Relaxed structures: Fm-3m Cu(100) on I4/mcm CuAl2(110)

10 cells of Cu(100) on 3 of CuAl2(110), with [01-1] along [1-1-1]; the film is strained by −0.6% and −3.9% in the plane and +2.8% along its normal. The learned potential PET-MAD placed the film on the substrate, for up to three pairs of terminations. DFT then relaxed up to 6 Å on each side of the interface, with the rest of the substrate held and the rest of the film rigid, and the same atoms of each slab alone.

The interface (Al36Cu88), relaxed in r2SCAN+rVV10:
124
Lattice="-2.3956 4.2355 0 -11.9781 -4.2355 0 0 0 38.4" pbc="T T F"
Al -11.981 -2.114 7.408
Al -7.19 -2.114 7.408
Al -4.795 2.121 7.408
Cu -13.176 0.002 7.847
Cu -10.779 0 7.843
Cu -8.385 0.002 7.847
Cu -5.988 0 7.843
Cu -3.594 0.002 7.847
Cu -1.197 0 7.843
Al -9.583 -2.116 8.556
Al -7.187 2.119 8.556
Al -2.396 2.119 8.556
Al -11.979 -3.481 9.949
Al -11.98 -0.746 9.948
Al -7.188 -0.746 9.948
Al -2.397 -0.746 9.948
Al -9.584 0.754 9.949
Al -4.792 0.754 9.949
Al -9.582 -2.117 11.283
Al -7.186 2.118 11.283
Al -2.395 2.118 11.283
Cu -13.176 0 12.035
Cu -10.78 0 12.035
Cu -8.385 0 12.035
Cu -5.989 0 12.035
Cu -3.593 0 12.035
Cu -1.198 0 12.035
Al -11.978 -2.118 12.804
Al -7.187 -2.118 12.804
Al -4.791 2.118 12.804
Al -9.585 -0.798 14.077
Al -4.766 -0.743 14.13
Al -12 0.749 14.115
Al -7.169 0.801 14.081
Al -2.391 0.761 14.15
Al -2.406 3.467 14.14
Al -7.164 -2.113 15.474
Al -12.02 -2.134 15.561
Al -4.755 2.13 15.591
Cu -10.764 -0.008 16.142
Cu -8.374 0.001 16.105
Cu -5.996 0.011 16.174
Cu -13.171 -0.014 16.261
Cu -3.595 0.009 16.298
Cu -1.194 0.001 16.279
Al -9.573 -2.125 17.177
Al -7.185 2.126 17.282
Al -2.385 2.118 17.475
Al -9.435 0.825 18.14
Al -7.374 -0.827 18.185
Al -11.894 -3.479 18.341
Al -11.808 -0.653 18.252
Al -4.975 0.624 18.306
Al -2.401 -0.729 18.354
Cu -5.952 -1.458 20.019
Cu -8.28 -2.702 20.057
Cu -9.432 -0.61 20.083
Cu -7.187 0.694 20.06
Cu -1.73 1.107 20.069
Cu -2.927 3.19 20.068
Cu -11.533 -1.913 20.258
Cu -3.859 -0.154 20.303
Cu -12.766 0.219 20.286
Cu -5.082 1.977 20.275
Cu -7.706 -1.023 21.923
Cu -8.914 1.099 21.925
Cu -12.047 -3.579 22.03
Cu -9.836 -2.282 22.019
Cu -13.246 -1.469 22.03
Cu -2.179 -0.589 22.037
Cu -11.043 -0.171 22.005
Cu -5.586 0.241 22.007
Cu -3.372 1.537 22.038
Cu -6.796 2.35 22.018
Cu -8.175 -2.716 23.83
Cu -11.537 -1.868 23.839
Cu -6.053 -1.449 23.833
Cu -9.373 -0.592 23.828
Cu -3.89 -0.179 23.836
Cu -12.733 0.248 23.836
Cu -7.251 0.662 23.83
Cu -5.087 1.938 23.839
Cu -1.724 1.091 23.869
Cu -2.917 3.214 23.868
Cu -12.025 -3.565 25.676
Cu -9.869 -2.295 25.676
Cu -13.223 -1.448 25.676
Cu -7.713 -1.024 25.676
Cu -2.203 -0.6 25.676
Cu -11.066 -0.177 25.676
Cu -5.557 0.247 25.676
Cu -8.91 1.094 25.676
Cu -3.4 1.517 25.676
Cu -6.754 2.364 25.676
Cu -8.191 -2.717 27.483
Cu -11.545 -1.87 27.483
Cu -6.035 -1.446 27.483
Cu -9.389 -0.599 27.483
Cu -3.879 -0.175 27.483
Cu -12.743 0.248 27.483
Cu -7.233 0.672 27.483
Cu -1.723 1.095 27.483
Cu -5.077 1.942 27.483
Cu -2.921 3.213 27.483
Cu -12.026 -3.566 29.305
Cu -9.87 -2.295 29.305
Cu -13.224 -1.448 29.305
Cu -7.714 -1.025 29.305
Cu -2.204 -0.601 29.305
Cu -11.068 -0.178 29.305
Cu -5.558 0.246 29.305
Cu -8.912 1.093 29.305
Cu -3.402 1.517 29.305
Cu -6.756 2.364 29.305
Cu -8.194 -2.719 31.078
Cu -11.548 -1.872 31.078
Cu -6.038 -1.448 31.078
Cu -9.392 -0.601 31.078
Cu -3.882 -0.178 31.078
Cu -12.746 0.246 31.078
Cu -7.236 0.669 31.078
Cu -1.726 1.093 31.078
Cu -5.08 1.94 31.078
Cu -2.924 3.211 31.078

The strained slab of Fm-3m Cu(100) alone (Cu70), relaxed in r2SCAN+rVV10:
70
Lattice="-2.3956 4.2355 0 -11.9781 -4.2355 0 0 0 24" pbc="T T F"
Cu -8.186 -2.721 6.56
Cu -11.54 -1.874 6.56
Cu -6.03 -1.45 6.56
Cu -9.384 -0.603 6.56
Cu -3.874 -0.179 6.56
Cu -12.738 0.244 6.56
Cu -7.228 0.668 6.56
Cu -1.718 1.091 6.56
Cu -5.072 1.938 6.56
Cu -2.916 3.209 6.56
Cu -12.019 -3.568 8.338
Cu -9.863 -2.297 8.338
Cu -13.217 -1.45 8.338
Cu -7.707 -1.026 8.338
Cu -2.197 -0.603 8.338
Cu -11.061 -0.179 8.338
Cu -5.551 0.244 8.338
Cu -8.905 1.091 8.338
Cu -3.395 1.515 8.338
Cu -6.749 2.362 8.338
Cu -8.186 -2.721 10.17
Cu -11.54 -1.874 10.17
Cu -6.03 -1.45 10.17
Cu -9.384 -0.603 10.17
Cu -3.874 -0.179 10.17
Cu -12.737 0.244 10.17
Cu -7.227 0.668 10.17
Cu -1.718 1.091 10.17
Cu -5.072 1.938 10.17
Cu -2.915 3.209 10.17
Cu -12.018 -3.568 11.999
Cu -9.862 -2.297 11.999
Cu -13.216 -1.45 11.999
Cu -7.706 -1.027 11.999
Cu -2.196 -0.603 11.999
Cu -11.06 -0.179 11.999
Cu -5.55 0.244 11.999
Cu -8.904 1.091 11.999
Cu -3.394 1.515 11.999
Cu -6.748 2.362 11.999
Cu -8.185 -2.719 13.806
Cu -11.539 -1.872 13.806
Cu -6.029 -1.449 13.806
Cu -9.383 -0.602 13.806
Cu -3.873 -0.178 13.806
Cu -12.737 0.246 13.806
Cu -7.227 0.669 13.806
Cu -1.717 1.093 13.806
Cu -5.071 1.94 13.806
Cu -2.915 3.21 13.806
Cu -12.02 -3.569 15.628
Cu -9.864 -2.298 15.628
Cu -13.218 -1.451 15.628
Cu -7.708 -1.027 15.628
Cu -2.198 -0.604 15.628
Cu -11.062 -0.18 15.628
Cu -5.552 0.243 15.628
Cu -8.906 1.091 15.628
Cu -3.396 1.514 15.628
Cu -6.75 2.361 15.628
Cu -8.188 -2.722 17.401
Cu -11.542 -1.875 17.401
Cu -6.032 -1.451 17.401
Cu -9.386 -0.604 17.401
Cu -3.876 -0.18 17.401
Cu -12.74 0.243 17.401
Cu -7.23 0.667 17.401
Cu -1.72 1.09 17.401
Cu -5.074 1.937 17.401
Cu -2.918 3.208 17.401

The interface (Al36Cu88), relaxed in r2SCAN+rVV10:
124
Lattice="-2.3956 4.2355 0 -11.9781 -4.2355 0 0 0 38.4" pbc="T T F"
Al -11.986 -3.487 7.418
Al -11.983 -0.738 7.416
Al -7.192 -0.738 7.416
Al -2.401 -0.738 7.416
Al -9.591 0.748 7.418
Al -4.8 0.748 7.418
Al -9.587 -2.114 8.667
Al -7.191 2.121 8.667
Al -2.4 2.121 8.667
Cu -13.179 0.005 9.553
Cu -10.784 0.005 9.555
Cu -8.388 0.005 9.553
Cu -5.993 0.005 9.555
Cu -3.597 0.005 9.553
Cu -1.202 0.005 9.555
Al -11.983 -2.112 10.256
Al -7.192 -2.112 10.256
Al -4.797 2.123 10.256
Al -9.585 -0.767 11.649
Al -4.793 -0.767 11.649
Al -2.398 3.469 11.649
Al -11.981 0.781 11.651
Al -7.19 0.781 11.651
Al -2.399 0.781 11.651
Al -11.978 -2.118 12.976
Al -7.187 -2.118 12.976
Al -4.791 2.118 12.976
Cu -10.793 -0.007 13.723
Cu -8.383 0.002 13.723
Cu -5.975 0.011 13.727
Cu -13.192 -0.014 13.757
Cu -3.578 0.015 13.76
Cu -1.198 0.001 13.776
Al -9.588 -2.122 14.389
Al -7.18 2.125 14.402
Al -2.395 2.119 14.556
Al -11.998 -0.763 15.848
Al -7.188 -0.734 15.8
Al -9.573 0.743 15.792
Al -11.976 -3.524 15.92
Al -2.392 -0.71 15.923
Al -4.768 0.761 15.859
Al -9.59 -2.121 17.005
Al -7.173 2.124 17.022
Al -2.388 2.12 17.267
Cu -10.748 0.029 17.848
Cu -6.019 -0.028 17.877
Cu -8.386 -0.003 17.976
Cu -13.128 0.026 18.104
Cu -3.628 -0.019 18.107
Cu -1.19 0.005 18.069
Al -7.189 -2.122 18.216
Al -11.874 -2.07 18.366
Al -4.874 2.079 18.366
Cu -9.631 -2.257 19.649
Cu -7.081 2.284 19.667
Cu -13.335 -1.448 20.195
Cu -7.609 -0.93 20.225
Cu -2.279 -0.648 20.249
Cu -11.184 -0.308 20.19
Cu -5.5 0.345 20.2
Cu -9.082 0.963 20.233
Cu -3.346 1.497 20.166
Cu -12.057 -3.568 20.25
Cu -8.27 -2.742 21.962
Cu -11.573 -1.903 22.008
Cu -6.032 -1.46 21.965
Cu -9.446 -0.668 21.978
Cu -3.927 -0.197 22.016
Cu -12.771 0.236 22.009
Cu -7.25 0.7 21.978
Cu -1.762 1.08 22.035
Cu -5.124 1.937 22.014
Cu -2.968 3.19 22.034
Cu -12.055 -3.584 23.843
Cu -9.902 -2.317 23.847
Cu -13.253 -1.463 23.85
Cu -7.749 -1.042 23.807
Cu -2.249 -0.615 23.847
Cu -11.094 -0.194 23.829
Cu -5.605 0.227 23.831
Cu -8.95 1.075 23.807
Cu -6.797 2.35 23.848
Cu -3.446 1.499 23.854
Cu -8.23 -2.736 25.669
Cu -11.584 -1.889 25.669
Cu -6.074 -1.465 25.669
Cu -9.428 -0.618 25.669
Cu -3.918 -0.195 25.669
Cu -12.781 0.229 25.669
Cu -7.271 0.653 25.669
Cu -1.762 1.076 25.669
Cu -5.115 1.923 25.669
Cu -2.959 3.194 25.669
Cu -12.062 -3.581 27.476
Cu -9.906 -2.311 27.476
Cu -13.26 -1.464 27.476
Cu -7.75 -1.04 27.476
Cu -2.24 -0.617 27.476
Cu -11.104 -0.193 27.476
Cu -5.594 0.231 27.476
Cu -8.948 1.078 27.476
Cu -3.438 1.501 27.476
Cu -6.792 2.348 27.476
Cu -8.231 -2.737 29.299
Cu -11.585 -1.889 29.299
Cu -6.075 -1.466 29.299
Cu -9.429 -0.619 29.299
Cu -3.919 -0.195 29.299
Cu -12.783 0.228 29.299
Cu -7.273 0.652 29.299
Cu -1.763 1.075 29.299
Cu -5.117 1.923 29.299
Cu -2.961 3.193 29.299
Cu -12.065 -3.584 31.071
Cu -9.909 -2.313 31.071
Cu -13.263 -1.466 31.071
Cu -7.753 -1.043 31.071
Cu -2.243 -0.619 31.071
Cu -11.107 -0.196 31.071
Cu -5.597 0.228 31.071
Cu -8.951 1.075 31.071
Cu -3.441 1.499 31.071
Cu -6.795 2.346 31.071
